Relaxed structures from a DFT study of SiH2Cl2 adsorbed on fluorinated wurtzite ZnO(10-10), with 11.9 F per nm²

They can include metastable forms and reference structures, such as a clean host or a free molecule. Learned potentials proposed many of the starting structures, and made any amorphous part.

A slab (Cl2F32H2O48SiZn64), relaxed in r2SCAN+rVV10 with the first 72 atoms held:
149
Lattice="12.9027 0 0 0 10.3924 0 0 0 34" pbc="T T F"
F 0.228 5.084 5
F 6.679 5.086 5.002
F 0.231 10.291 5
F 6.679 10.28 5.001
F 3.348 4.795 5.56
F 9.8 4.792 5.567
F 3.35 9.99 5.565
F 9.803 9.985 5.575
Zn 5.143 0.086 6.165
Zn 11.598 0.092 6.163
Zn 5.142 5.278 6.165
Zn 11.596 5.282 6.166
Zn 1.609 5.006 6.352
Zn 8.059 5.004 6.354
Zn 1.609 10.204 6.354
Zn 8.057 10.197 6.355
O 4.894 1.881 6.752
O 11.345 1.885 6.753
O 4.891 7.072 6.755
O 11.343 7.074 6.755
F 1.657 1.815 6.924
F 8.106 1.809 6.923
F 1.655 7.01 6.924
F 8.105 7.008 6.924
Zn 6.365 2.623 7.646
Zn 12.816 2.628 7.646
O 0.067 4.546 7.565
O 6.515 4.541 7.564
Zn 6.362 7.818 7.645
Zn 12.815 7.821 7.645
O 0.065 9.74 7.562
O 6.511 9.736 7.564
Zn 3.394 2.386 7.68
Zn 9.843 2.387 7.68
Zn 3.392 7.582 7.68
Zn 9.842 7.583 7.68
F 2.96 4.326 7.984
F 9.396 4.321 7.989
F 2.952 9.521 7.987
F 9.393 9.515 7.994
Zn 0.012 5.168 9.414
Zn 6.463 5.165 9.413
Zn 0.011 10.362 9.412
Zn 6.462 10.361 9.413
O 0.015 1.943 9.505
O 6.466 1.941 9.506
O 0.015 7.141 9.506
O 6.466 7.138 9.506
O 3.229 1.921 9.574
O 9.68 1.92 9.573
O 3.228 7.118 9.574
O 9.68 7.115 9.574
Zn 3.212 5.186 9.766
Zn 9.664 5.185 9.766
Zn 3.213 10.382 9.767
Zn 9.664 10.382 9.767
Zn 1.595 2.583 10.441
Zn 4.875 2.57 10.447
Zn 8.046 2.583 10.441
Zn 11.327 2.569 10.447
Zn 1.595 7.781 10.441
Zn 4.876 7.765 10.447
Zn 8.047 7.78 10.441
Zn 11.326 7.766 10.447
O 1.552 4.545 10.519
O 4.884 4.542 10.481
O 8.002 4.544 10.52
O 11.336 4.541 10.481
O 1.551 9.742 10.519
O 4.884 9.737 10.481
O 8.002 9.741 10.52
O 11.336 9.738 10.481
O 1.545 1.956 12.314
O 4.893 1.96 12.348
O 8.005 1.967 12.311
O 11.35 1.961 12.349
Zn 4.894 5.172 12.349
Zn 11.364 5.171 12.348
O 4.889 7.149 12.346
O 11.345 7.147 12.34
O 1.545 7.152 12.31
O 8.002 7.166 12.31
Zn 4.912 10.379 12.34
Zn 11.354 10.38 12.343
Zn 8.022 0.005 12.374
Zn 1.57 5.186 12.381
Zn 8.017 5.204 12.367
Zn 1.567 10.383 12.379
Zn 9.671 2.61 13.048
Zn 3.209 7.796 13.05
Zn 9.673 7.807 13.039
Zn 3.21 2.581 13.068
O 3.234 4.521 13.214
O 9.682 4.548 13.196
O 3.248 9.733 13.187
O 9.686 9.744 13.21
O 0.011 4.534 13.34
O 6.461 4.558 13.329
O 12.901 9.745 13.327
O 6.463 9.76 13.34
Zn 6.47 2.589 13.42
Zn 0.013 7.774 13.428
Zn 6.465 7.791 13.41
Zn 0.022 2.563 13.452
F 9.439 1.758 14.836
F 2.925 6.904 14.818
F 9.436 6.973 14.83
F 2.933 1.72 14.851
Zn 3.393 4.959 15.114
Zn 9.831 5.021 15.083
Zn 3.413 10.183 15.087
Zn 9.858 10.198 15.103
Zn 12.827 0.016 15.197
Zn 6.363 0.059 15.194
Zn 12.807 5.214 15.197
Zn 6.374 5.264 15.172
O 0.063 1.935 15.312
O 6.53 1.976 15.272
O 0.035 7.136 15.276
O 6.532 7.18 15.262
F 1.672 9.458 15.669
F 1.655 4.412 15.877
F 8.113 4.435 15.877
F 8.121 9.651 15.888
O 11.299 4.498 16.045
O 4.902 4.54 16.067
O 4.883 9.708 16.073
O 11.333 9.668 16.063
Zn 1.634 7.559 16.433
Zn 8.076 2.436 16.467
Zn 8.054 7.65 16.468
Zn 1.592 2.406 16.552
Zn 11.559 2.712 16.635
Zn 5.155 7.91 16.647
Zn 11.555 7.869 16.641
Zn 5.177 2.754 16.663
F 3.389 7.389 17.237
F 9.797 2.187 17.278
F 3.379 2.35 17.259
F 9.764 7.403 17.271
F 6.707 2.554 17.831
F 6.681 7.758 17.829
F 1.531 0.427 17.888
F 0.165 2.722 17.85
Cl 0.241 7.56 18.27
Si 1.242 0.393 19.484
H 12.687 0.419 19.66
H 1.91 9.58 19.99
Cl 2.11 2.015 20.329

A slab (Cl2F32H2O48SiZn64), relaxed in r2SCAN+rVV10 with the first 72 atoms held:
149
Lattice="12.9027 0 0 0 10.3924 0 0 0 34" pbc="T T F"
F 0.228 5.084 5
F 6.679 5.086 5.002
F 0.231 10.291 5
F 6.679 10.28 5.001
F 3.348 4.795 5.56
F 9.8 4.792 5.567
F 3.35 9.99 5.565
F 9.803 9.985 5.575
Zn 5.143 0.086 6.165
Zn 11.598 0.092 6.163
Zn 5.142 5.278 6.165
Zn 11.596 5.282 6.166
Zn 1.609 5.006 6.352
Zn 8.059 5.004 6.354
Zn 1.609 10.204 6.354
Zn 8.057 10.197 6.355
O 4.894 1.881 6.752
O 11.345 1.885 6.753
O 4.891 7.072 6.755
O 11.343 7.074 6.755
F 1.657 1.815 6.924
F 8.106 1.809 6.923
F 1.655 7.01 6.924
F 8.105 7.008 6.924
Zn 6.365 2.623 7.646
Zn 12.816 2.628 7.646
O 0.067 4.546 7.565
O 6.515 4.541 7.564
Zn 6.362 7.818 7.645
Zn 12.815 7.821 7.645
O 0.065 9.74 7.562
O 6.511 9.736 7.564
Zn 3.394 2.386 7.68
Zn 9.843 2.387 7.68
Zn 3.392 7.582 7.68
Zn 9.842 7.583 7.68
F 2.96 4.326 7.984
F 9.396 4.321 7.989
F 2.952 9.521 7.987
F 9.393 9.515 7.994
Zn 0.012 5.168 9.414
Zn 6.463 5.165 9.413
Zn 0.011 10.362 9.412
Zn 6.462 10.361 9.413
O 0.015 1.943 9.505
O 6.466 1.941 9.506
O 0.015 7.141 9.506
O 6.466 7.138 9.506
O 3.229 1.921 9.574
O 9.68 1.92 9.573
O 3.228 7.118 9.574
O 9.68 7.115 9.574
Zn 3.212 5.186 9.766
Zn 9.664 5.185 9.766
Zn 3.213 10.382 9.767
Zn 9.664 10.382 9.767
Zn 1.595 2.583 10.441
Zn 4.875 2.57 10.447
Zn 8.046 2.583 10.441
Zn 11.327 2.569 10.447
Zn 1.595 7.781 10.441
Zn 4.876 7.765 10.447
Zn 8.047 7.78 10.441
Zn 11.326 7.766 10.447
O 1.552 4.545 10.519
O 4.884 4.542 10.481
O 8.002 4.544 10.52
O 11.336 4.541 10.481
O 1.551 9.742 10.519
O 4.884 9.737 10.481
O 8.002 9.741 10.52
O 11.336 9.738 10.481
O 1.55 1.97 12.311
O 7.999 1.963 12.318
O 11.341 1.963 12.347
Zn 4.913 5.173 12.348
Zn 11.351 5.175 12.347
O 4.896 7.148 12.345
O 1.551 7.164 12.31
O 7.998 7.152 12.311
O 11.346 7.151 12.342
Zn 4.897 10.373 12.344
Zn 11.361 10.381 12.34
Zn 1.558 0.006 12.37
O 4.896 1.957 12.351
Zn 1.573 5.201 12.37
Zn 8.02 5.187 12.381
Zn 8.019 10.39 12.374
Zn 3.218 2.608 13.047
Zn 3.222 7.798 13.05
Zn 9.664 7.794 13.045
Zn 9.662 2.594 13.071
O 3.237 4.545 13.207
O 9.688 4.533 13.217
O 3.221 9.737 13.189
O 9.696 9.734 13.183
O 6.462 4.531 13.338
O 0.013 4.557 13.329
O 6.454 9.748 13.317
O 0.005 9.764 13.347
Zn 0.015 2.588 13.42
Zn 0.015 7.793 13.413
Zn 6.468 7.78 13.435
Zn 6.47 2.563 13.452
F 2.957 1.75 14.832
F 9.432 6.947 14.831
F 2.966 6.952 14.838
F 9.4 1.724 14.854
Zn 3.402 5.006 15.098
Zn 9.855 4.999 15.111
Zn 3.367 10.193 15.082
Zn 9.858 10.172 15.077
Zn 6.357 0.035 15.18
Zn 12.794 0.053 15.206
Zn 6.366 5.212 15.194
Zn 12.835 5.274 15.166
O 6.523 1.946 15.321
O 0.065 1.973 15.273
O 6.517 7.125 15.274
O 0.076 7.189 15.266
F 8.106 9.519 15.709
F 1.667 4.438 15.872
F 8.124 4.42 15.871
F 1.651 9.651 15.906
O 4.864 9.622 15.966
O 4.871 4.493 16.068
O 11.358 4.565 16.071
O 11.316 9.694 16.082
Zn 1.619 2.442 16.457
Zn 8.072 2.424 16.522
Zn 1.606 7.645 16.479
Zn 8.053 7.606 16.475
Zn 5.128 7.87 16.646
Zn 5.14 2.712 16.689
Zn 11.633 2.775 16.653
Zn 11.579 7.892 16.652
F 3.343 2.226 17.266
F 9.839 2.37 17.262
F 3.334 7.418 17.279
F 9.789 7.402 17.27
F 0.257 2.568 17.827
F 0.214 7.732 17.826
F 6.66 7.706 17.831
F 6.69 2.701 17.862
Cl 8.364 0.048 18.545
Cl 5.019 0.153 18.991
Si 6.836 0.229 19.914
H 6.982 1.53 20.58
H 6.946 9.471 20.824

A slab (Cl2F32H2O48SiZn64), relaxed in r2SCAN+rVV10 with the first 72 atoms held:
149
Lattice="12.9027 0 0 0 10.3924 0 0 0 34" pbc="T T F"
F 0.228 5.084 5
F 6.679 5.086 5.002
F 0.231 10.291 5
F 6.679 10.28 5.001
F 3.348 4.795 5.56
F 9.8 4.792 5.567
F 3.35 9.99 5.565
F 9.803 9.985 5.575
Zn 5.143 0.086 6.165
Zn 11.598 0.092 6.163
Zn 5.142 5.278 6.165
Zn 11.596 5.282 6.166
Zn 1.609 5.006 6.352
Zn 8.059 5.004 6.354
Zn 1.609 10.204 6.354
Zn 8.057 10.197 6.355
O 4.894 1.881 6.752
O 11.345 1.885 6.753
O 4.891 7.072 6.755
O 11.343 7.074 6.755
F 1.657 1.815 6.924
F 8.106 1.809 6.923
F 1.655 7.01 6.924
F 8.105 7.008 6.924
Zn 6.365 2.623 7.646
Zn 12.816 2.628 7.646
O 0.067 4.546 7.565
O 6.515 4.541 7.564
Zn 6.362 7.818 7.645
Zn 12.815 7.821 7.645
O 0.065 9.74 7.562
O 6.511 9.736 7.564
Zn 3.394 2.386 7.68
Zn 9.843 2.387 7.68
Zn 3.392 7.582 7.68
Zn 9.842 7.583 7.68
F 2.96 4.326 7.984
F 9.396 4.321 7.989
F 2.952 9.521 7.987
F 9.393 9.515 7.994
Zn 0.012 5.168 9.414
Zn 6.463 5.165 9.413
Zn 0.011 10.362 9.412
Zn 6.462 10.361 9.413
O 0.015 1.943 9.505
O 6.466 1.941 9.506
O 0.015 7.141 9.506
O 6.466 7.138 9.506
O 3.229 1.921 9.574
O 9.68 1.92 9.573
O 3.228 7.118 9.574
O 9.68 7.115 9.574
Zn 3.212 5.186 9.766
Zn 9.664 5.185 9.766
Zn 3.213 10.382 9.767
Zn 9.664 10.382 9.767
Zn 1.595 2.583 10.441
Zn 4.875 2.57 10.447
Zn 8.046 2.583 10.441
Zn 11.327 2.569 10.447
Zn 1.595 7.781 10.441
Zn 4.876 7.765 10.447
Zn 8.047 7.78 10.441
Zn 11.326 7.766 10.447
O 1.552 4.545 10.519
O 4.884 4.542 10.481
O 8.002 4.544 10.52
O 11.336 4.541 10.481
O 1.551 9.742 10.519
O 4.884 9.737 10.481
O 8.002 9.741 10.52
O 11.336 9.738 10.481
O 1.545 1.956 12.314
O 4.893 1.961 12.348
O 8.005 1.967 12.312
O 11.349 1.961 12.349
Zn 4.894 5.172 12.349
Zn 11.364 5.172 12.348
O 4.889 7.149 12.346
O 11.345 7.147 12.34
O 1.544 7.152 12.31
O 8.002 7.166 12.31
Zn 4.911 10.379 12.34
Zn 11.354 10.38 12.343
Zn 8.022 0.005 12.374
Zn 1.569 5.186 12.381
Zn 8.017 5.204 12.367
Zn 1.567 10.384 12.379
Zn 9.671 2.61 13.048
Zn 9.672 7.808 13.039
Zn 3.21 2.582 13.068
Zn 3.208 7.796 13.05
O 3.234 4.522 13.214
O 9.681 4.549 13.196
O 3.247 9.733 13.188
O 9.686 9.744 13.21
O 0.01 4.535 13.34
O 6.461 4.559 13.33
O 12.901 9.745 13.328
O 6.463 9.76 13.34
Zn 6.469 2.59 13.42
Zn 0.012 7.775 13.428
Zn 6.465 7.791 13.411
Zn 0.021 2.563 13.452
F 9.44 1.759 14.837
F 2.925 6.905 14.818
F 9.434 6.974 14.83
F 2.932 1.721 14.85
Zn 3.392 4.96 15.114
Zn 9.829 5.022 15.082
Zn 3.412 10.185 15.087
Zn 9.858 10.198 15.104
Zn 12.827 0.017 15.198
Zn 6.363 0.06 15.194
Zn 12.806 5.216 15.197
Zn 6.373 5.265 15.173
O 0.062 1.936 15.313
O 6.53 1.977 15.272
O 0.036 7.138 15.276
O 6.531 7.18 15.263
F 1.672 9.461 15.675
F 1.654 4.414 15.877
F 8.112 4.436 15.878
F 8.12 9.652 15.888
O 11.297 4.501 16.044
O 4.901 4.539 16.067
O 4.883 9.71 16.073
O 11.333 9.669 16.064
Zn 1.634 7.56 16.434
Zn 8.075 2.437 16.468
Zn 8.053 7.651 16.469
Zn 1.59 2.409 16.553
Zn 11.556 2.714 16.632
Zn 5.155 7.911 16.648
Zn 11.555 7.869 16.642
Zn 5.175 2.753 16.663
F 3.389 7.389 17.237
F 9.795 2.188 17.278
F 3.377 2.348 17.258
F 9.763 7.404 17.272
F 6.705 2.554 17.831
F 0.161 2.73 17.848
F 6.681 7.76 17.829
F 1.52 0.435 17.896
Cl 0.241 7.556 18.271
Si 1.212 0.419 19.489
H 12.655 0.441 19.647
H 1.877 9.611 20.013
Cl 2.064 2.052 20.33
